Relaxed crystal structures

RbLiHfSe3 (Cmcm), relaxed in r2SCAN+rVV10:
{"group": "Cmcm", "cell": {"a": 3.925, "b": 14.809, "c": 10.358}, "sites": [["Rb", "4c", 0, 0.2589, 0.25], ["Li", "4c", 0, 0.5426, 0.25], ["Hf", "4a", 0, 0, 0], ["Se", "4c", 0, 0.9463, 0.25], ["Se", "8f", 0, 0.3788, 0.543]]}

SrHfSe3 (Pnma), relaxed in r2SCAN+rVV10:
{"group": "Pnma", "cell": {"a": 8.936, "b": 3.94, "c": 14.458}, "sites": [["Sr", "4c", 0.439, 0.25, 0.8221], ["Hf", "4c", 0.1694, 0.25, 0.0568], ["Se", "4c", 0.29, 0.25, 0.2175], ["Se", "4c", 0.1613, 0.25, 0.4878], ["Se", "4c", 0.0193, 0.25, 0.8928]]}

Tl2MgHfSe4 (C2/c), relaxed in r2SCAN+rVV10:
{"group": "C2/c", "cell": {"a": 16.047, "b": 7.883, "c": 6.759, "beta": 106.59}, "sites": [["Tl", "8f", 0.2516, 0.1269, 0.7522], ["Mg", "4e", 0, 0.6209, 0.25], ["Hf", "4e", 0, 0.132, 0.25], ["Se", "8f", 0.0967, 0.1181, 0.9856], ["Se", "8f", 0.0988, 0.6314, 0.9782]]}

Tl2HgHfSe4 (C2/c), relaxed in r2SCAN:
{"group": "C2/c", "cell": {"a": 15.566, "b": 9.071, "c": 6.633, "beta": 107.4}, "sites": [["Tl", "8f", 0.2512, 0.1323, 0.7638], ["Hg", "4e", 0, 0.6185, 0.25], ["Hf", "4e", 0, 0.1127, 0.25], ["Se", "8f", 0.1064, 0.0859, 1.0093], ["Se", "8f", 0.0951, 0.6589, 0.9965]]}

Tl2CdHfSe4 (C2/c), relaxed in r2SCAN+rVV10:
{"group": "C2/c", "cell": {"a": 16.021, "b": 8.107, "c": 6.786, "beta": 107.1}, "sites": [["Tl", "8f", 0.2519, 0.1273, 0.7581], ["Cd", "4e", 0, 0.617, 0.25], ["Hf", "4e", 0, 0.1249, 0.25], ["Se", "8f", 0.0986, 0.1102, 0.9928], ["Se", "8f", 0.1013, 0.6405, 0.9782]]}

BaHfSe3 (Pnma), relaxed in r2SCAN+rVV10:
{"group": "Pnma", "cell": {"a": 7.406, "b": 10.357, "c": 7.2}, "sites": [["Ba", "4c", 0.0635, 0.25, 0.9835], ["Hf", "4b", 0, 0, 0.5], ["Se", "4c", 0.498, 0.25, 0.07], ["Se", "8d", 0.2965, 0.036, 0.7021]]}

SrHfSe3 (Cmcm), relaxed in r2SCAN+rVV10:
{"group": "Cmcm", "cell": {"a": 3.913, "b": 13.002, "c": 9.978}, "sites": [["Sr", "4c", 0, 0.2564, 0.25], ["Hf", "4a", 0, 0, 0], ["Se", "4c", 0, 0.9365, 0.25], ["Se", "8f", 0, 0.6357, 0.0525]]}

PbHfSe3 (Cmcm), relaxed in r2SCAN:
{"group": "Cmcm", "cell": {"a": 3.879, "b": 13.289, "c": 10.164}, "sites": [["Pb", "4c", 0, 0.2782, 0.25], ["Hf", "4a", 0, 0, 0], ["Se", "4c", 0, 0.9394, 0.25], ["Se", "8f", 0, 0.6337, 0.0483]]}

Tl2HfSnSe4 (C2/c), relaxed in r2SCAN+rVV10:
{"group": "C2/c", "cell": {"a": 15.887, "b": 8.359, "c": 6.969, "beta": 108.6}, "sites": [["Tl", "8f", 0.2515, 0.1249, 0.7659], ["Sn", "4e", 0, 0.6216, 0.25], ["Hf", "4e", 0, 0.1232, 0.25], ["Se", "8f", 0.0979, 0.109, 0.9987], ["Se", "8f", 0.1056, 0.6525, 0.9691]]}
